Relaxed structures from a DFT study of Zn on Al's site near the interface of amorphous Al2O3 on amorphous InGaZn4O7

They can include metastable forms and reference structures, such as a clean host or a free molecule. Learned potentials proposed many of the starting structures, and made any amorphous part.

A periodic cell (Al51Ga11In11O155Zn45, charge +1), relaxed in r2SCAN:
273
Lattice="11 0 0 0 11 0 0 0 25.5228" pbc="T T T"
O 2.176 0.316 0.041
Al 3.616 1.349 0.066
Zn 3.571 4.391 0.052
Zn 0.548 1.327 0.193
O 5.521 3.899 0.179
O 8.559 7.758 0.183
Zn 2.274 6.945 0.349
Al 10.681 4.584 0.362
Zn 10.521 7.908 0.43
Zn 5.09 8.645 0.383
Ga 6.646 0.509 0.509
O 6.998 9.736 0.592
In 7.556 5.825 0.657
O 3.208 8.832 0.795
Zn 8.618 2.319 1.42
O 2.995 5.6 1.455
O 6.016 7.208 1.45
O 3.962 1.873 1.724
O 10.424 1.567 1.84
O 6.877 1.373 2.121
O 7.763 4.001 2.07
O 0.868 7.612 2.105
In 7.752 8.466 2.125
O 10.848 4.483 2.159
In 5.707 3.204 2.272
Zn 4.465 6.519 2.388
Zn 1.354 5.717 2.584
O 8.709 6.627 2.597
Zn 2.366 8.886 2.619
Zn 10.718 10.902 2.775
O 9.547 9.375 2.969
Ga 3.052 0.956 3.059
O 1.677 10.673 3.061
Zn 0.329 2.782 3.173
O 4.87 4.878 3.342
Zn 10.477 7.674 3.524
In 8.948 4.829 3.642
O 3.805 7.911 3.638
O 6.964 9.611 3.669
Zn 6.319 0.626 3.844
O 2.156 2.427 3.823
O 4.403 10.985 3.844
O 5.51 2.5 4.381
Zn 5.279 8.953 4.431
O 1.954 5.483 4.46
Ga 8.671 10.027 4.609
O 10.197 3.37 4.726
In 3.415 3.857 4.667
O 10.301 0.18 4.791
Zn 5.735 5.768 4.843
O 0.939 8.383 4.866
O 9.955 6.319 5.062
Zn 2.621 7.318 5.096
Zn 1.065 10.339 5.133
O 7.562 5.03 5.276
O 7.701 0.464 5.365
O 6.349 7.397 5.595
Zn 4.304 0.531 5.712
In 0.382 4.836 5.756
O 8.917 8.663 5.825
Zn 9.447 1.585 5.909
Ga 8.133 6.872 5.919
O 4.655 4.65 6.099
O 2.449 0.229 6.184
In 6.461 3.249 6.151
O 5.111 9.777 6.194
O 1.845 3.579 6.644
In 10.758 7.967 6.6
O 3.31 7.762 6.858
Zn 6.675 10.818 6.909
O 5.413 1.467 7.041
Zn 1.524 1.653 6.992
O 8.206 2.482 7.138
Zn 5.371 8.2 7.27
O 0.603 6.186 7.427
Zn 2.779 9.612 7.44
O 0.781 9.481 7.522
O 10.708 1.489 7.573
O 8.742 6.891 7.74
Zn 4.691 5.112 7.975
O 6.282 4.059 8.195
Zn 2.364 6.802 8.228
O 6.728 9.574 8.408
Zn 9.74 2.889 8.541
Ga 1.998 3.83 8.507
O 5.616 6.756 8.515
Zn 4.243 1.198 8.576
Zn 0.05 10.859 8.639
Zn 7.014 2.357 8.767
Zn 7.317 5.636 8.849
O 2.552 2.098 8.868
Zn 10.262 5.742 8.927
O 3.858 10.305 8.919
O 3.128 5.129 9.105
In 8.372 8.51 9.158
O 8.805 4.491 9.326
O 0.4 4.006 9.372
O 9.507 10.168 9.667
O 5.714 1.415 9.908
O 2.38 7.73 9.862
O 8.576 2.061 10.047
Zn 5.691 10.246 10.064
O 10.428 7.168 10.232
O 1.148 10.966 10.278
O 7.533 7.071 10.402
Zn 5.522 7.268 10.387
In 2.849 9.607 10.705
Ga 8.562 0.396 10.8
In 2.155 1.711 10.976
Ga 1.075 7.263 11.046
Ga 8.418 3.688 11.096
Zn 3.472 5.141 11.243
O 4.796 8.853 11.206
O 6.602 3.944 11.306
Zn 0.409 4.383 11.338
O 7.186 10.355 11.302
Ga 5.411 2.514 11.357
O 3.703 3.212 11.439
Zn 10.782 9.995 11.431
O 3.532 0.339 11.743
Zn 8.978 6.934 11.722
O 9.613 4.935 11.811
O 4.958 6.175 11.922
O 1.679 5.747 11.995
O 1.191 8.815 12.035
O 0.714 2.657 12.139
O 9.761 0.437 12.177
O 9.405 8.679 12.565
O 8.441 2.648 12.85
Zn 6.465 5.323 12.765
Zn 4.746 7.93 13
Zn 7.734 9.599 13.004
O 5.647 1.673 13.08
Ga 10.173 2.009 13.126
Al 4.168 0.531 13.36
O 8.031 6.245 13.57
O 3.038 7.435 13.746
Zn 10.959 8.586 13.7
Zn 9.676 5.27 13.769
Al 1.977 6.05 13.986
Ga 7.112 2.429 14.102
Zn 1.582 2.67 14.138
Zn 4.316 3.256 14.075
O 6.422 8.335 14.063
O 3.202 1.649 14.225
O 2.715 4.407 14.193
O 0.185 6.657 14.158
O 4.381 9.994 14.178
O 6.193 4.093 14.321
O 0.189 1.256 14.409
O 10.5 3.706 14.376
O 7.231 10.682 14.572
O 1.062 9.623 14.84
Al 7.61 7.315 14.952
Zn 2.835 8.914 14.967
Al 5.813 9.776 15.214
Al 0.302 0.014 15.569
O 7.779 1.915 15.763
O 9.121 7.805 15.794
O 1.766 5.997 15.911
Al 8.086 0.201 15.994
Al 5.901 4.787 16.046
O 4.327 5.687 16.002
Al 0.137 6.741 16.002
O 9.661 10.441 15.999
O 4.582 3.248 16.132
Al 10.744 3.774 16.101
Al 2.912 4.472 16.117
O 1.479 3.255 16.236
O 6.785 6.402 16.183
O 5.322 0.163 16.533
O 10.096 5.414 16.562
O 3.274 8.321 16.723
O 6.44 8.928 16.672
O 7.391 4.179 16.988
Al 9.739 8.963 16.973
O 0.849 0.576 17.07
Al 4.826 1.785 17.092
O 0.333 8.175 17.089
O 9.833 2.881 17.249
Al 3.532 6.537 17.422
Al 1.61 2.021 17.528
Al 7.939 2.538 17.533
Al 8.58 5.35 17.56
O 7.701 0.07 17.746
Al 6.424 7.465 17.771
O 3.269 1.53 17.92
O 3.039 4.747 17.901
Al 1.929 8.613 17.852
Al 6.064 10.25 17.962
O 6.141 2.355 18.197
O 5.05 6.523 18.428
O 7.797 6.61 18.533
O 2.405 7.159 18.671
O 9.451 9.44 18.666
O 2.177 10.042 18.822
O 1.089 2.962 18.919
O 8.768 1.925 19.113
Al 10.193 3.077 19.114
O 9.187 4.59 19.114
O 5.946 8.816 19.05
Al 8.917 0.157 19.242
Al 3.306 0.337 19.235
O 5.067 0.132 19.312
Al 2.502 4.209 19.473
Al 5.73 3.109 19.72
O 3.929 3.124 20.09
O 6.461 4.698 20.066
O 1.13 5.289 20.099
Al 5.193 5.936 20.088
Al 9.98 8.52 20.066
Al 8.177 5.631 20.158
O 0.708 8.411 20.163
O 10.658 0.255 20.264
Al 2.002 6.962 20.366
Al 1.162 10.147 20.42
O 9.301 7.015 20.47
Al 5.027 8.653 20.567
O 7.737 10.81 20.563
O 3.572 5.584 20.651
O 2.435 0.423 20.784
Al 6.082 0.352 20.842
O 10.536 3.02 20.953
O 3.297 8.35 20.991
O 5.882 2.072 21.143
O 5.851 7.172 21.191
Al 0.577 4.341 21.443
Al 10.735 1.42 21.682
O 9.511 9.197 21.659
O 5.29 9.995 21.662
Al 4.227 2.645 21.843
O 8.38 5.548 22.037
O 2.2 3.749 22.071
O 1.831 6.642 22.164
Al 9.021 7.301 22.2
Al 8.386 10.489 22.236
O 0.941 10.077 22.364
O 9.223 1.129 22.532
Al 3.289 5.341 22.523
Al 2.344 0.321 22.579
O 3.948 1.156 22.774
O 4.712 4.087 22.822
Al 2.969 8.081 22.763
O 6.828 0.328 23.021
O 1.058 1.613 22.959
O 10.796 4.803 22.985
O 7.627 7.94 23.019
Al 5.968 7.229 23.088
O 4.207 6.839 23.174
O 10.43 7.496 23.29
O 7.551 3.384 23.409
Al 8.96 4.578 23.35
Al 10.605 9.319 23.377
Al 5.065 10.583 23.39
O 3.248 9.858 23.505
Al 7.894 1.664 23.56
Al 0.811 6.358 23.671
Al 1.643 3.263 23.795
O 8.956 9.953 23.909
Al 6.038 4.221 24.002
O 2.284 5.096 24.112
O 5.75 8.877 24.103
O 6.525 5.887 24.219
O 1.931 7.875 24.242
Al 7.694 8.895 24.562
O 3.018 2.734 24.782
Al 2.117 9.575 25.029
O 5.043 0.42 25.099
O 0.395 3.163 25.131
O 9.073 4.738 25.138
O 0.291 9.553 25.097
O 8.024 1.483 25.288
O 0.345 6.15 25.447

A periodic cell (Al51Ga11In11O155Zn45, net moment 1 μB), relaxed in r2SCAN:
273
Lattice="11 0 0 0 11 0 0 0 25.5228" pbc="T T T"
Al 3.606 1.356 0.052
Zn 3.538 4.391 0.051
Zn 0.538 1.336 0.208
O 5.496 3.898 0.18
O 8.546 7.752 0.173
Al 10.664 4.577 0.354
Zn 2.222 6.989 0.414
Zn 10.497 7.908 0.447
Zn 5.075 8.642 0.391
Ga 6.631 0.501 0.517
O 6.987 9.729 0.583
In 7.546 5.815 0.678
O 3.196 8.856 0.802
Zn 8.607 2.3 1.435
O 2.976 5.599 1.442
O 5.997 7.199 1.431
O 3.941 1.877 1.708
O 10.413 1.554 1.838
O 6.862 1.364 2.124
O 7.75 3.977 2.072
O 10.838 4.466 2.146
O 0.872 7.601 2.094
In 7.74 8.452 2.122
In 5.69 3.192 2.278
Zn 4.451 6.514 2.383
Zn 1.341 5.691 2.588
O 8.676 6.594 2.562
Zn 2.362 8.903 2.646
Zn 10.727 10.889 2.798
O 9.542 9.36 2.944
O 1.672 10.681 3.04
Ga 3.048 0.951 3.061
Zn 0.329 2.767 3.169
O 4.863 4.875 3.322
Zn 10.482 7.684 3.533
In 8.944 4.813 3.638
O 3.8 7.909 3.619
O 6.955 9.591 3.65
O 2.156 2.431 3.806
O 4.403 10.979 3.821
Zn 6.31 0.621 3.856
O 5.483 2.511 4.386
O 1.956 5.461 4.443
Zn 5.271 8.95 4.442
Ga 8.652 10.021 4.595
O 10.202 3.357 4.711
In 3.429 3.835 4.674
O 10.291 0.162 4.788
Zn 5.745 5.749 4.822
O 0.928 8.373 4.843
O 9.961 6.296 5.024
Zn 2.609 7.298 5.067
Zn 1.021 10.318 5.235
O 7.684 0.452 5.346
O 7.568 5.009 5.273
O 6.361 7.382 5.554
Zn 4.32 0.526 5.703
In 0.386 4.816 5.739
O 8.929 8.635 5.777
Zn 9.452 1.577 5.909
Ga 8.133 6.86 5.902
O 4.66 4.662 6.088
O 2.466 0.242 6.17
In 6.466 3.237 6.177
O 5.11 9.771 6.199
O 1.864 3.573 6.63
In 10.754 7.949 6.597
O 3.293 7.746 6.806
Zn 6.681 10.811 6.916
O 5.424 1.467 7.034
Zn 1.549 1.645 7.012
O 8.227 2.474 7.141
Zn 5.389 8.174 7.243
O 0.603 6.164 7.402
O 0.781 9.52 7.428
Zn 2.84 9.604 7.409
O 10.738 1.481 7.584
O 8.767 6.89 7.714
Zn 4.718 5.142 7.953
O 6.273 4.047 8.205
Zn 2.378 6.798 8.177
O 6.812 9.62 8.427
Zn 9.736 2.866 8.534
Ga 2.01 3.834 8.488
O 5.621 6.773 8.523
Zn 4.271 1.19 8.573
Zn 0.09 10.848 8.647
Zn 7.036 2.361 8.783
O 2.598 2.13 8.888
Zn 7.32 5.629 8.854
Zn 10.244 5.722 8.886
O 3.876 10.31 8.902
O 3.138 5.14 9.085
In 8.406 8.509 9.168
O 0.413 4.009 9.35
O 8.812 4.471 9.339
O 9.567 10.151 9.702
O 2.355 7.785 9.772
O 5.732 1.411 9.92
O 8.604 2.049 10.079
Zn 5.736 10.243 10.064
O 10.403 7.174 10.165
O 1.193 10.987 10.273
O 7.553 7.069 10.407
Zn 5.561 7.3 10.385
In 2.88 9.626 10.687
Ga 8.592 0.373 10.815
Ga 1.053 7.31 10.936
In 2.179 1.723 10.984
Ga 8.448 3.693 11.105
Zn 3.552 5.146 11.103
O 4.796 8.86 11.207
O 6.631 3.934 11.33
Zn 0.401 4.369 11.296
O 7.224 10.335 11.332
Ga 5.441 2.503 11.364
O 3.741 3.238 11.51
Zn 10.83 10.012 11.452
O 3.557 0.359 11.746
Zn 8.989 6.931 11.723
O 9.642 4.96 11.83
O 1.696 5.767 11.879
O 4.974 6.16 11.908
O 1.204 8.781 12.021
O 0.723 2.668 12.145
O 9.773 0.415 12.217
O 9.425 8.599 12.644
Zn 6.479 5.33 12.767
O 8.471 2.681 12.886
Zn 4.769 7.931 12.98
Zn 7.781 9.583 13.025
O 5.677 1.665 13.087
Ga 10.185 1.988 13.133
Al 4.18 0.561 13.363
O 8.039 6.203 13.622
Al 2.046 6.071 13.676
Zn 0.009 8.542 13.715
Zn 9.692 5.266 13.799
O 3.094 7.425 13.757
Zn 4.287 3.325 13.994
Ga 7.114 2.438 14.104
O 6.421 8.318 14.082
O 3.207 1.718 14.179
Zn 1.559 2.691 14.163
O 2.662 4.497 14.247
O 4.387 10.031 14.187
O 6.158 4.089 14.332
O 0.4 6.6 14.318
O 10.546 3.733 14.398
O 0.179 1.287 14.454
O 7.243 10.659 14.594
Zn 2.841 8.936 14.935
O 1.054 9.62 14.854
Al 7.621 7.312 14.965
Al 5.813 9.764 15.21
Al 0.318 0.017 15.581
O 7.774 1.913 15.768
O 9.105 7.816 15.826
Al 8.094 0.199 16.002
O 9.673 10.458 16.028
O 4.53 3.251 16.15
Al 10.75 3.759 16.12
Al 2.972 4.444 16.128
Al 5.902 4.799 16.052
O 4.34 5.679 16.054
Al 0.242 6.699 16.132
O 6.824 6.393 16.219
O 1.497 3.264 16.273
O 1.86 5.952 16.401
O 5.309 0.17 16.545
O 10.108 5.413 16.59
O 3.274 8.36 16.72
O 6.396 8.921 16.688
O 7.388 4.172 16.984
Al 9.756 8.969 16.974
O 0.887 0.562 17.08
Al 4.811 1.785 17.094
O 0.348 8.182 17.136
O 9.838 2.863 17.261
Al 3.499 6.605 17.382
Al 7.936 2.539 17.53
Al 8.544 5.387 17.539
Al 1.602 2.015 17.558
O 7.69 0.06 17.752
Al 6.401 7.466 17.785
Al 1.955 8.654 17.868
O 3.271 1.552 17.959
O 3.025 4.711 17.985
Al 6.045 10.248 17.962
O 6.134 2.359 18.191
O 5.021 6.519 18.432
O 7.771 6.619 18.567
O 2.442 7.207 18.709
O 9.455 9.444 18.673
O 2.193 10.056 18.866
O 1.08 2.959 18.963
O 8.747 1.926 19.119
Al 10.169 3.085 19.119
O 9.162 4.597 19.098
O 5.927 8.818 19.064
Al 8.909 0.156 19.238
O 5.071 0.142 19.33
Al 3.312 0.355 19.265
Al 2.475 4.177 19.629
Al 5.751 3.098 19.721
O 3.949 3.101 20.119
O 6.446 4.695 20.068
O 1.091 5.326 20.095
Al 5.175 5.93 20.086
Al 9.979 8.522 20.07
Al 8.168 5.641 20.154
O 0.704 8.431 20.188
O 10.655 0.275 20.273
Al 1.977 6.994 20.374
Al 1.158 10.167 20.439
O 9.324 7.005 20.476
Al 5.01 8.645 20.575
O 7.744 10.802 20.568
O 3.556 5.555 20.657
O 2.433 0.441 20.809
Al 6.093 0.333 20.852
O 10.485 3.05 20.963
O 3.291 8.346 21.02
O 5.923 2.062 21.148
O 5.831 7.16 21.195
Al 0.497 4.399 21.444
Al 10.722 1.446 21.681
O 9.506 9.196 21.66
O 5.29 9.984 21.668
Al 4.299 2.612 21.858
O 2.131 3.789 22.014
O 8.351 5.558 22.03
O 1.817 6.648 22.17
Al 9.018 7.308 22.201
Al 8.389 10.49 22.242
O 0.931 10.091 22.383
O 9.218 1.134 22.54
Al 3.261 5.333 22.521
Al 2.337 0.327 22.599
O 3.962 1.143 22.779
O 4.693 4.073 22.826
Al 2.968 8.07 22.784
O 1.055 1.632 22.941
O 6.825 0.32 23.02
O 10.746 4.835 22.993
O 7.615 7.945 23.011
Al 5.96 7.217 23.09
O 4.198 6.815 23.18
O 10.423 7.504 23.295
O 7.525 3.38 23.408
Al 8.914 4.596 23.359
Al 10.601 9.322 23.391
Al 5.061 10.564 23.397
O 3.244 9.851 23.509
Al 7.884 1.663 23.567
Al 0.802 6.363 23.686
Al 1.627 3.265 23.77
O 8.95 9.952 23.913
Al 6.016 4.219 24.015
O 2.253 5.077 24.091
O 5.734 8.864 24.103
O 6.532 5.877 24.211
O 1.929 7.865 24.258
Al 7.684 8.891 24.562
O 3.011 2.736 24.75
Al 2.108 9.578 25.032
O 5.033 0.415 25.097
O 0.382 3.162 25.112
O 9.05 4.729 25.143
O 0.283 9.544 25.107
O 8.007 1.479 25.291
O 0.324 6.147 25.448
O 2.16 0.33 25.514

A periodic cell (Al51Ga11In11O155Zn45, charge -1), relaxed in r2SCAN:
273
Lattice="11 0 0 0 11 0 0 0 25.5228" pbc="T T T"
Al 3.628 1.363 0.056
Zn 3.61 4.406 0.082
Zn 0.573 1.343 0.235
O 5.558 3.91 0.184
O 8.598 7.773 0.179
Zn 2.276 6.966 0.342
Al 10.71 4.609 0.365
Zn 5.096 8.625 0.367
Ga 6.646 0.505 0.535
Zn 10.546 7.922 0.477
O 7.03 9.743 0.585
In 7.584 5.821 0.67
O 3.209 8.833 0.765
O 2.999 5.622 1.446
O 6.006 7.206 1.42
Zn 8.63 2.288 1.454
O 3.972 1.87 1.713
O 10.432 1.552 1.842
O 6.88 1.358 2.143
O 7.782 3.97 2.067
O 10.869 4.493 2.148
O 0.859 7.618 2.107
In 7.752 8.449 2.123
In 5.72 3.199 2.293
Zn 4.47 6.53 2.403
O 8.649 6.576 2.548
Zn 1.364 5.728 2.598
Zn 2.367 8.905 2.627
Zn 10.753 10.885 2.826
O 9.544 9.364 2.938
O 1.689 10.689 2.944
Ga 3.049 0.952 3.058
Zn 0.333 2.785 3.169
O 4.862 4.877 3.324
Zn 10.489 7.703 3.579
O 3.78 7.914 3.628
O 6.938 9.585 3.636
In 8.939 4.818 3.656
O 2.159 2.436 3.794
O 4.391 10.987 3.841
Zn 6.287 0.629 3.88
O 5.507 2.524 4.377
O 1.955 5.467 4.455
Zn 5.276 8.928 4.457
Ga 8.628 10.015 4.583
O 10.193 3.348 4.704
In 3.414 3.836 4.683
O 10.267 0.157 4.787
Zn 5.724 5.737 4.846
O 0.896 8.358 4.895
O 9.964 6.27 5.017
Zn 2.591 7.316 5.097
O 7.556 5.019 5.288
O 7.662 0.428 5.357
Zn 0.915 10.276 5.38
O 6.322 7.378 5.569
Zn 4.263 0.466 5.733
O 8.918 8.599 5.714
In 0.38 4.806 5.754
Zn 9.422 1.574 5.91
Ga 8.092 6.858 5.922
O 4.638 4.652 6.101
O 2.414 0.206 6.198
In 6.436 3.223 6.193
O 5.096 9.747 6.203
O 1.849 3.563 6.637
In 10.689 7.891 6.657
O 3.244 7.743 6.851
Zn 6.653 10.796 6.932
O 5.378 1.442 7.026
Zn 1.535 1.639 7.046
O 8.186 2.451 7.136
Zn 5.353 8.173 7.287
O 0.572 6.124 7.441
O 0.695 9.517 7.424
Zn 2.76 9.578 7.477
O 10.702 1.47 7.565
O 8.777 6.929 7.715
Zn 4.669 5.106 7.989
O 6.227 4.014 8.21
Zn 2.344 6.776 8.232
O 6.76 9.579 8.426
Zn 9.703 2.845 8.536
Ga 1.978 3.822 8.512
O 5.585 6.742 8.533
Zn 4.234 1.163 8.583
Zn 0.021 10.852 8.658
Zn 6.991 2.333 8.797
O 2.554 2.099 8.861
Zn 7.265 5.589 8.902
O 3.826 10.283 8.931
Zn 10.221 5.693 8.964
O 3.095 5.127 9.11
In 8.346 8.491 9.236
O 8.77 4.439 9.311
O 0.377 3.96 9.374
O 9.506 10.146 9.699
O 2.262 7.777 9.815
O 5.687 1.373 9.922
O 8.555 2.005 10.055
Zn 5.668 10.205 10.077
O 10.36 7.151 10.229
O 1.155 10.966 10.251
O 7.5 7.015 10.419
Zn 5.495 7.249 10.41
In 2.825 9.593 10.743
Ga 8.52 0.349 10.849
In 2.138 1.686 10.98
Ga 1.014 7.259 11.038
Ga 8.397 3.631 11.104
Zn 3.435 5.118 11.247
O 4.746 8.818 11.224
O 6.577 3.902 11.289
Zn 0.393 4.326 11.345
O 7.173 10.263 11.317
Ga 5.37 2.481 11.362
O 3.666 3.191 11.429
Zn 10.767 10.005 11.426
O 3.498 0.324 11.784
O 9.598 4.886 11.789
Zn 8.93 6.901 11.767
O 1.637 5.724 11.948
O 4.917 6.128 11.924
O 1.113 8.799 12.038
O 9.736 0.4 12.203
O 0.706 2.616 12.177
O 9.276 8.609 12.661
O 8.412 2.591 12.834
Zn 6.41 5.278 12.759
Zn 4.663 7.884 13.028
O 5.623 1.638 13.061
Zn 7.595 9.537 13.08
Ga 10.153 1.943 13.171
Al 4.173 0.482 13.4
O 8 6.125 13.569
Zn 9.666 5.171 13.742
O 2.941 7.434 13.699
Zn 10.902 8.524 13.68
Al 1.931 6.062 13.953
Ga 7.07 2.384 14.076
Zn 4.276 3.256 14.133
O 0.134 6.545 14.128
Zn 1.572 2.583 14.161
O 2.64 4.41 14.229
O 6.299 8.134 14.197
O 4.3 9.939 14.191
O 3.223 1.624 14.275
O 6.178 4.054 14.315
O 0.215 1.117 14.393
O 10.409 3.571 14.384
O 6.952 10.529 14.597
Al 7.621 7.2 14.931
Zn 2.805 8.829 15.05
O 0.956 9.4 15.017
Al 5.551 9.448 15.415
Al 0.194 10.882 15.578
O 7.697 1.804 15.714
O 9.181 7.672 15.731
O 1.772 6.153 15.928
Al 7.869 0.051 15.959
O 4.373 5.638 15.956
Al 0.033 6.746 15.974
O 9.504 10.361 15.967
O 4.647 3.186 16.142
Al 10.662 3.681 16.094
Al 2.843 4.585 16.12
Al 5.894 4.686 16.064
O 1.428 3.258 16.235
O 6.921 6.309 16.281
O 4.186 8.353 16.424
O 10.064 5.331 16.523
O 5.282 0.057 16.658
O 6.876 9.008 16.78
O 7.377 4.059 17.021
Al 9.526 8.9 16.962
O 0.752 0.49 17.062
Al 4.806 1.733 17.09
O 9.796 2.749 17.254
Al 3.751 6.727 17.267
O 0.124 8.079 17.252
Al 1.549 1.924 17.437
Al 7.891 2.376 17.53
Al 8.499 5.342 17.483
O 7.692 0.282 17.783
Al 6.519 7.502 17.79
O 3.227 1.521 17.909
O 3.062 4.778 17.869
Al 6.127 10.293 18.05
O 6.08 2.305 18.237
Al 1.441 8.573 18.325
O 5.149 6.523 18.429
O 7.86 6.625 18.578
O 2.559 7.285 18.563
O 9.311 9.498 18.663
O 2.163 10.078 18.818
O 1.06 2.875 18.855
Al 10.166 3.079 19.083
O 9.265 4.629 19.052
O 5.987 8.829 19.061
Al 3.31 0.334 19.227
O 8.722 2.003 19.232
Al 8.889 0.238 19.262
Al 2.463 4.008 19.264
O 5.057 0.117 19.397
Al 5.729 3.123 19.724
O 1.342 5.224 20.039
O 0.631 8.567 19.957
Al 9.887 8.575 20.029
O 3.907 3.151 20.067
O 6.546 4.681 20.072
Al 8.284 5.621 20.132
Al 5.348 5.966 20.083
O 10.627 0.336 20.274
Al 2.384 6.764 20.304
Al 1.117 10.268 20.421
O 9.393 7.017 20.482
Al 5.08 8.683 20.571
O 7.715 10.848 20.583
O 3.773 5.658 20.742
O 2.43 0.478 20.781
Al 6.066 0.402 20.919
O 10.604 3.095 20.933
O 3.346 8.332 20.948
O 5.839 2.121 21.175
O 5.946 7.223 21.203
Al 0.709 4.37 21.423
O 9.51 9.23 21.64
Al 10.724 1.507 21.683
O 5.303 9.998 21.7
Al 4.159 2.7 21.849
O 8.447 5.548 22.026
O 2.304 3.729 22.102
O 1.882 6.628 22.097
Al 9.059 7.3 22.198
Al 8.4 10.53 22.235
O 0.95 10.081 22.327
O 9.225 1.18 22.536
Al 2.346 0.349 22.581
Al 3.386 5.365 22.567
Al 2.99 8.096 22.726
O 3.94 1.183 22.783
O 4.755 4.105 22.849
O 1.055 1.642 22.947
O 6.83 0.367 23.01
O 10.884 4.805 22.962
O 7.683 7.942 23.044
Al 6.015 7.259 23.096
O 4.249 6.892 23.189
O 10.478 7.511 23.25
Al 9.025 4.58 23.339
O 7.593 3.41 23.413
Al 10.624 9.328 23.37
Al 5.071 10.586 23.41
O 3.258 9.862 23.476
Al 7.896 1.69 23.578
Al 0.86 6.377 23.644
Al 1.666 3.292 23.812
O 8.98 9.986 23.896
Al 6.082 4.238 24.014
O 2.33 5.131 24.108
O 5.79 8.9 24.102
O 6.555 5.906 24.22
O 1.95 7.878 24.194
Al 7.736 8.912 24.575
O 3.041 2.767 24.795
Al 2.132 9.579 25.004
O 5.051 0.42 25.101
O 0.421 3.18 25.138
O 9.115 4.763 25.117
O 0.313 9.546 25.075
O 8.011 1.492 25.299
O 0.373 6.17 25.42
O 2.186 0.337 25.476
